Relaxed structures from a DFT study of Ru on W's site at the 1/2⟨111⟩ edge dislocation in W (Im-3m)

They can include metastable forms and reference structures, such as a clean host or a free molecule. Learned potentials proposed many of the starting structures, and made any amorphous part.

The defect in the dipole's cell (RuW608), relaxed in PBEsol with the first 428 atoms held:
609
Lattice="39.8148 0 0 0.4843 31.2347 -2.5757 0 0 7.7272" pbc="T T T"
W 0.711 15.689 -1.291
W 3.355 15.82 -1.294
W 16.659 15.759 -1.286
W 6.01 15.929 -1.294
W 14.012 15.882 -1.284
W 8.679 15.984 -1.291
W 11.351 15.967 -1.287
W 0.592 20.234 -1.29
W 3.272 20.339 -1.292
W 16.762 20.297 -1.286
W 5.967 20.417 -1.292
W 11.377 20.444 -1.288
W 14.076 20.389 -1.286
W 8.672 20.455 -1.29
W 0.388 24.712 -1.285
W 3.152 24.807 -1.289
W 16.925 24.777 -1.291
W 5.909 24.88 -1.291
W 8.663 24.918 -1.29
W 11.415 24.911 -1.289
W 14.168 24.861 -1.289
W 37.164 28.962 -1.287
W 40.011 29.091 -1.287
W 3.028 29.21 -1.289
W 17.08 29.177 -1.29
W 5.849 29.31 -1.29
W 14.257 29.289 -1.29
W 8.653 29.368 -1.291
W 11.45 29.361 -1.29
W 5.374 9.097 -0.057
W 7.901 9.272 -0.063
W 0.574 0.068 -0.001
W 17.627 0.074 -0.002
W 3.426 0.197 -0.001
W 14.772 0.211 -0.003
W 6.273 0.311 -0.003
W 11.928 0.324 0
W 9.102 0.365 -0.002
W 26.237 4.12 -0.001
W 29.012 4.095 0
W 31.789 4.123 0.001
W 23.455 4.192 0
W 34.573 4.195 0
W 20.657 4.295 0.002
W 37.372 4.295 -0.003
W 0.37 4.408 -0.006
W 17.84 4.415 0.005
W 3.21 4.536 -0.01
W 14.991 4.553 0.006
W 6.105 4.687 -0.01
W 12.079 4.715 -0.001
W 9.093 4.819 0
W 23.569 8.638 -0.002
W 26.292 8.576 -0.002
W 29.019 8.553 -0.001
W 31.748 8.574 0.001
W 34.474 8.634 0.002
W 20.855 8.729 0.001
W 37.193 8.722 -0.002
W 18.154 8.838 0.008
W 39.901 8.827 -0.008
W 2.76 8.949 -0.023
W 15.489 8.968 0.026
W 10.375 9.293 0.041
W 37.052 13.234 0.002
W 21.007 13.252 -0.003
W 18.364 13.384 -0.001
W 39.701 13.363 0
W 2.523 13.502 -0.004
W 15.731 13.528 0.002
W 5.157 13.643 -0.005
W 7.801 13.742 -0.004
W 13.098 13.666 0.002
W 10.452 13.753 0
W 39.592 17.923 -0.003
W 2.43 18.047 -0.005
W 5.097 18.148 -0.005
W 15.82 18.071 0.002
W 7.779 18.21 -0.003
W 10.468 18.217 0
W 13.151 18.166 0.002
W 39.41 22.452 0.003
W 2.308 22.552 -0.002
W 5.031 22.632 -0.004
W 15.933 22.578 -0.001
W 7.758 22.681 -0.003
W 10.486 22.687 -0.001
W 13.212 22.651 0
W 39.164 26.873 0.003
W 2.158 26.983 0
W 16.072 27.02 -0.002
W 4.952 27.076 -0.002
W 7.733 27.134 -0.003
W 10.508 27.145 -0.002
W 13.285 27.104 -0.001
W 21.919 31.124 0
W 36.119 31.087 -0.002
W 38.972 31.217 -0.001
W 12.895 9.13 0.063
W 7.845 6.914 1.249
W 25.276 1.925 1.288
W 28.078 1.872 1.288
W 30.875 1.887 1.288
W 22.458 2.027 1.288
W 33.685 1.962 1.288
W 36.509 2.071 1.286
W 19.623 2.152 1.289
W 39.346 2.193 1.285
W 2.385 2.325 1.284
W 16.77 2.29 1.288
W 13.895 2.44 1.286
W 5.261 2.468 1.286
W 8.141 2.579 1.282
W 11.014 2.568 1.288
W 28.098 6.325 1.287
W 30.85 6.332 1.288
W 22.591 6.436 1.289
W 25.346 6.362 1.287
W 33.605 6.383 1.288
W 19.829 6.534 1.292
W 36.365 6.465 1.286
W 17.058 6.646 1.3
W 39.13 6.564 1.281
W 2.091 6.674 1.271
W 4.908 6.789 1.259
W 14.248 6.765 1.31
W 11.331 6.902 1.325
W 25.418 10.831 1.284
W 28.12 10.79 1.286
W 30.826 10.796 1.288
W 33.528 10.847 1.29
W 22.728 10.913 1.284
W 36.219 10.936 1.29
W 20.054 11.022 1.287
W 38.894 11.047 1.287
W 17.401 11.149 1.293
W 1.731 11.175 1.279
W 4.355 11.326 1.27
W 14.775 11.3 1.302
W 6.958 11.479 1.267
W 9.565 11.543 1.288
W 12.173 11.461 1.306
W 38.766 15.598 1.287
W 1.592 15.734 1.284
W 17.539 15.714 1.289
W 14.896 15.844 1.292
W 4.239 15.86 1.281
W 12.24 15.945 1.29
W 6.899 15.955 1.283
W 9.57 15.986 1.287
W 1.483 20.271 1.284
W 4.169 20.369 1.283
W 6.868 20.435 1.285
W 12.278 20.431 1.289
W 14.973 20.361 1.29
W 9.574 20.457 1.287
W 1.309 24.746 1.289
W 4.072 24.835 1.286
W 15.086 24.836 1.286
W 6.828 24.898 1.285
W 9.58 24.921 1.286
W 12.332 24.899 1.287
W 38.115 29.006 1.289
W 1.141 29.131 1.288
W 18.025 29.135 1.285
W 3.97 29.246 1.286
W 6.786 29.336 1.285
W 12.383 29.343 1.285
W 15.196 29.255 1.286
W 9.586 29.374 1.285
W 3.644 8.994 2.544
W 6.228 9.16 2.504
W 8.746 9.3 2.54
W 18.579 0.028 2.575
W 1.525 0.112 2.575
W 4.377 0.238 2.574
W 15.724 0.166 2.573
W 7.218 0.338 2.571
W 12.874 0.291 2.574
W 10.042 0.362 2.574
W 27.163 4.106 2.575
W 29.937 4.099 2.576
W 32.716 4.143 2.576
W 24.384 4.164 2.575
W 35.505 4.226 2.575
W 21.591 4.258 2.577
W 38.308 4.331 2.572
W 1.313 4.449 2.568
W 18.781 4.373 2.579
W 15.946 4.505 2.583
W 4.167 4.583 2.566
W 7.089 4.737 2.574
W 13.058 4.661 2.581
W 10.076 4.81 2.566
W 24.476 8.614 2.573
W 27.2 8.563 2.574
W 29.928 8.555 2.576
W 32.656 8.59 2.577
W 21.758 8.696 2.575
W 35.381 8.661 2.577
W 19.052 8.8 2.581
W 38.098 8.755 2.572
W 0.982 8.865 2.564
W 16.375 8.921 2.593
W 13.754 9.07 2.625
W 11.222 9.255 2.642
W 35.28 13.158 2.579
W 19.244 13.339 2.574
W 37.936 13.276 2.577
W 0.766 13.408 2.574
W 16.608 13.479 2.577
W 3.401 13.55 2.571
W 13.976 13.623 2.578
W 6.037 13.683 2.571
W 11.336 13.732 2.577
W 8.685 13.758 2.573
W 0.66 17.966 2.572
W 16.705 18.033 2.577
W 3.317 18.084 2.57
W 14.043 18.138 2.578
W 5.99 18.174 2.571
W 8.675 18.219 2.573
W 11.364 18.205 2.576
W 0.498 22.487 2.577
W 16.838 22.548 2.574
W 3.215 22.581 2.572
W 14.12 22.63 2.576
W 5.939 22.653 2.572
W 8.667 22.688 2.573
W 11.395 22.68 2.575
W 40.102 26.911 2.577
W 3.09 27.016 2.574
W 17.005 26.986 2.572
W 5.88 27.1 2.573
W 8.658 27.144 2.573
W 11.433 27.137 2.574
W 14.212 27.08 2.574
W 34.218 31.004 2.575
W 37.07 31.13 2.574
W 20.015 31.216 2.575
W 3.022 6.712 3.841
W 5.87 6.835 3.829
W 5.223 11.382 3.842
W 7.826 11.514 3.846
W 26.212 1.9 3.864
W 29.01 1.869 3.864
W 31.81 1.906 3.864
W 23.399 1.989 3.863
W 34.625 1.996 3.863
W 20.57 2.109 3.864
W 37.454 2.111 3.861
W 0.48 2.236 3.86
W 17.724 2.243 3.864
W 3.342 2.372 3.86
W 14.856 2.39 3.862
W 6.223 2.512 3.862
W 11.973 2.532 3.86
W 9.099 2.584 3.859
W 26.263 6.345 3.862
W 29.015 6.322 3.863
W 31.768 6.345 3.864
W 23.51 6.408 3.863
W 34.524 6.407 3.863
W 20.75 6.499 3.866
W 37.286 6.497 3.86
W 0.238 6.599 3.854
W 17.984 6.607 3.872
W 15.193 6.724 3.884
W 8.96 6.919 3.85
W 12.319 6.864 3.899
W 26.318 10.813 3.861
W 29.022 10.786 3.862
W 31.728 10.808 3.864
W 23.624 10.882 3.859
W 34.427 10.874 3.866
W 20.943 10.983 3.861
W 37.113 10.971 3.865
W 18.283 11.105 3.866
W 39.78 11.088 3.86
W 2.609 11.222 3.852
W 15.648 11.246 3.874
W 13.041 11.413 3.883
W 10.437 11.53 3.874
W 39.646 15.643 3.862
W 18.419 15.668 3.863
W 2.473 15.778 3.858
W 15.778 15.802 3.867
W 5.124 15.897 3.857
W 13.127 15.916 3.867
W 7.788 15.974 3.86
W 10.46 15.981 3.864
W 39.518 20.195 3.863
W 2.377 20.306 3.859
W 15.868 20.331 3.865
W 5.068 20.395 3.859
W 7.77 20.447 3.861
W 13.178 20.412 3.865
W 10.476 20.453 3.863
W 39.28 24.678 3.868
W 2.231 24.778 3.863
W 16.005 24.808 3.861
W 4.99 24.859 3.861
W 7.746 24.911 3.861
W 10.498 24.919 3.862
W 13.25 24.882 3.862
W 39.063 29.049 3.864
W 18.971 29.092 3.86
W 2.086 29.171 3.863
W 16.137 29.217 3.861
W 4.91 29.28 3.861
W 13.319 29.319 3.861
W 7.72 29.356 3.861
W 10.518 29.371 3.861
W 16.676 0.12 5.149
W 5.325 0.277 5.149
W 13.822 0.253 5.149
W 8.161 0.356 5.148
W 36.438 4.259 5.149
W 39.246 4.369 5.146
W 2.259 4.491 5.142
W 5.133 4.634 5.141
W 11.078 4.768 5.137
W 25.384 8.593 5.149
W 39.001 8.79 5.146
W 1.873 8.905 5.135
W 4.513 9.043 5.108
W 7.064 9.223 5.073
W 20.125 13.295 5.148
W 1.645 13.455 5.149
W 4.278 13.598 5.146
W 6.918 13.717 5.147
W 38.711 17.879 5.149
W 1.544 18.008 5.147
W 4.206 18.118 5.146
W 6.884 18.195 5.147
W 4.122 22.608 5.147
W 6.848 22.669 5.148
W 17.939 26.949 5.147
W 6.806 27.119 5.148
W 9.583 27.148 5.149
W 15.141 27.052 5.149
W 39.438 0.025 5.15
W 2.475 0.155 5.151
W 10.984 0.347 5.151
W 25.311 4.14 5.151
W 28.088 4.098 5.151
W 30.863 4.108 5.152
W 22.524 4.224 5.152
W 33.644 4.167 5.151
W 19.72 4.334 5.154
W 16.896 4.459 5.158
W 14.028 4.606 5.156
W 8.095 4.783 5.159
W 28.11 8.556 5.15
W 30.838 8.562 5.152
W 33.565 8.611 5.153
W 22.663 8.666 5.15
W 36.287 8.69 5.151
W 19.952 8.763 5.154
W 17.263 8.878 5.163
W 14.616 9.017 5.187
W 12.057 9.2 5.225
W 9.556 9.3 5.156
W 36.167 13.195 5.154
W 38.819 13.319 5.152
W 17.486 13.431 5.151
W 14.854 13.577 5.154
W 12.218 13.703 5.154
W 9.568 13.762 5.15
W 17.589 17.992 5.153
W 14.932 18.106 5.154
W 9.572 18.221 5.15
W 12.259 18.189 5.153
W 1.403 22.52 5.151
W 15.027 22.606 5.151
W 9.577 22.69 5.15
W 12.304 22.668 5.151
W 38.225 26.834 5.155
W 1.223 26.947 5.152
W 4.022 27.047 5.15
W 12.358 27.123 5.15
W 35.168 31.045 5.15
W 20.968 31.17 5.151
W 38.021 31.173 5.15
W 27.145 1.883 6.44
W 29.943 1.875 6.44
W 32.746 1.932 6.439
W 24.338 1.955 6.439
W 35.567 2.032 6.438
W 21.515 2.067 6.44
W 18.675 2.197 6.44
W 38.399 2.151 6.436
W 1.431 2.28 6.436
W 15.814 2.339 6.439
W 4.301 2.42 6.437
W 12.933 2.49 6.436
W 7.182 2.55 6.436
W 10.057 2.582 6.439
W 27.181 6.332 6.438
W 29.933 6.325 6.439
W 24.428 6.383 6.439
W 32.686 6.362 6.44
W 35.444 6.435 6.438
W 21.671 6.467 6.441
W 38.208 6.53 6.435
W 1.163 6.636 6.426
W 18.907 6.569 6.446
W 3.961 6.749 6.413
W 6.849 6.882 6.393
W 27.219 10.799 6.437
W 29.924 10.788 6.439
W 32.629 10.825 6.441
W 21.835 10.947 6.436
W 24.52 10.855 6.435
W 35.324 10.903 6.442
W 38.005 11.008 6.439
W 0.849 11.131 6.433
W 19.167 11.063 6.44
W 16.523 11.196 6.447
W 3.483 11.273 6.424
W 6.089 11.435 6.417
W 8.694 11.537 6.429
W 37.886 15.553 6.44
W 16.128 6.685 6.456
W 13.293 6.811 6.466
W 10.273 6.922 6.451
W 13.906 11.357 6.457
W 11.304 11.501 6.455
W 27.28 19.739 -1.3
W 29.882 19.719 -1.28
W 32.483 19.833 -1.268
W 24.68 19.878 -1.315
W 22.067 20.044 -1.3
W 35.097 19.982 -1.275
W 37.74 20.113 -1.284
W 19.426 20.181 -1.292
W 28.592 24.279 -1.282
W 25.323 24.408 -1.325
W 34.643 24.494 -1.263
W 22.477 24.557 -1.307
W 37.434 24.604 -1.277
W 19.691 24.676 -1.297
W 25.679 28.735 -1.288
W 28.548 28.651 -1.286
W 31.422 28.701 -1.287
W 34.304 28.831 -1.286
W 22.793 28.897 -1.289
W 19.925 29.045 -1.291
W 31.775 24.382 -1.243
W 26.513 22.024 -0.105
W 29.025 13.024 0
W 23.665 13.137 -0.005
W 26.338 13.053 -0.004
W 31.713 13.051 0.002
W 34.389 13.128 0.003
W 26.37 17.526 -0.002
W 29.021 17.488 -0.003
W 31.671 17.539 0.001
W 23.736 17.662 -0.007
W 34.309 17.657 0.004
W 21.107 17.81 -0.003
W 36.946 17.792 0.001
W 18.47 17.948 0.001
W 28.986 21.94 0.033
W 23.968 22.218 -0.046
W 34.058 22.21 0.038
W 36.712 22.338 0.014
W 21.328 22.365 -0.016
W 18.645 22.482 -0.005
W 27.563 26.431 0.005
W 30.539 26.472 -0.001
W 24.593 26.619 -0.006
W 33.482 26.622 0.011
W 21.711 26.781 -0.008
W 36.343 26.752 0.009
W 18.879 26.911 -0.005
W 27.613 30.889 0
W 30.435 30.887 0.003
W 24.779 30.982 -0.002
W 33.272 30.97 0.001
W 31.486 22.043 0.077
W 25.468 15.324 1.282
W 28.135 15.256 1.286
W 30.807 15.276 1.29
W 22.816 15.439 1.283
W 33.47 15.353 1.292
W 36.121 15.47 1.291
W 20.176 15.574 1.285
W 28.146 19.705 1.281
W 30.749 19.748 1.31
W 25.545 19.82 1.262
W 33.353 19.878 1.309
W 22.941 19.991 1.272
W 35.975 20.027 1.298
W 20.309 20.138 1.282
W 38.626 20.155 1.289
W 17.652 20.261 1.288
W 29.769 24.308 1.327
W 26.311 24.351 1.25
W 32.749 24.42 1.32
W 23.418 24.515 1.265
W 35.579 24.531 1.309
W 20.617 24.637 1.275
W 38.358 24.641 1.296
W 17.847 24.746 1.283
W 29.503 28.648 1.294
W 26.638 28.691 1.286
W 32.381 28.74 1.288
W 23.756 28.84 1.288
W 35.261 28.876 1.29
W 20.878 28.998 1.286
W 27.344 21.961 2.5
W 24.831 22.16 2.519
W 27.233 13.038 2.572
W 29.922 13.025 2.577
W 24.554 13.103 2.571
W 32.606 13.073 2.578
W 21.891 13.21 2.571
W 27.257 17.508 2.573
W 29.91 17.484 2.574
W 24.616 17.615 2.573
W 32.552 17.575 2.581
W 35.188 17.702 2.58
W 21.985 17.761 2.571
W 37.826 17.837 2.575
W 19.351 17.904 2.576
W 32.329 22.109 2.644
W 22.217 22.32 2.552
W 34.935 22.254 2.604
W 19.543 22.445 2.568
W 37.606 22.376 2.586
W 28.544 26.405 2.582
W 25.577 26.549 2.575
W 31.537 26.524 2.583
W 22.663 26.733 2.567
W 34.442 26.668 2.587
W 37.286 26.794 2.582
W 19.819 26.87 2.57
W 25.727 30.943 2.574
W 28.554 30.876 2.577
W 31.378 30.907 2.578
W 22.877 31.072 2.575
W 29.808 21.952 2.663
W 26.414 19.776 3.849
W 23.813 19.939 3.846
W 24.363 24.473 3.835
W 21.545 24.598 3.848
W 26.356 15.294 3.86
W 29.026 15.257 3.863
W 31.697 15.294 3.867
W 23.699 15.396 3.857
W 34.355 15.39 3.868
W 21.056 15.528 3.86
W 37.002 15.512 3.865
W 29.014 19.697 3.861
W 31.615 19.787 3.893
W 34.223 19.933 3.881
W 21.19 20.093 3.855
W 36.857 20.071 3.871
W 18.541 20.222 3.862
W 27.338 24.272 3.862
W 30.816 24.342 3.912
W 33.704 24.46 3.893
W 36.508 24.567 3.879
W 18.769 24.712 3.857
W 27.594 28.662 3.862
W 30.462 28.667 3.868
W 24.718 28.786 3.864
W 33.344 28.784 3.865
W 21.834 28.949 3.862
W 36.216 28.921 3.866
W 28.129 13.026 5.15
W 25.445 13.076 5.146
W 22.775 13.171 5.147
W 28.139 17.49 5.15
W 25.495 17.573 5.148
W 22.861 17.71 5.146
Ru 28.163 21.867 5.132
W 25.694 22.109 5.071
W 23.104 22.273 5.118
W 20.441 22.407 5.14
W 17.742 22.516 5.148
W 29.539 26.423 5.147
W 23.625 26.679 5.145
W 20.763 26.827 5.144
W 26.671 30.912 5.149
W 30.818 13.035 5.153
W 33.499 13.097 5.154
W 30.789 17.51 5.153
W 33.431 17.613 5.155
W 36.067 17.748 5.154
W 20.23 17.858 5.15
W 30.612 22.016 5.233
W 33.173 22.166 5.203
W 35.816 22.298 5.172
W 38.505 22.414 5.158
W 26.566 26.481 5.158
W 32.514 26.574 5.165
W 35.394 26.711 5.162
W 29.493 30.877 5.154
W 32.324 30.935 5.153
W 23.829 31.026 5.151
W 27.246 15.273 6.436
W 29.917 15.261 6.44
W 32.584 15.322 6.444
W 24.581 15.355 6.433
W 35.239 15.428 6.443
W 21.935 15.483 6.434
W 19.297 15.621 6.438
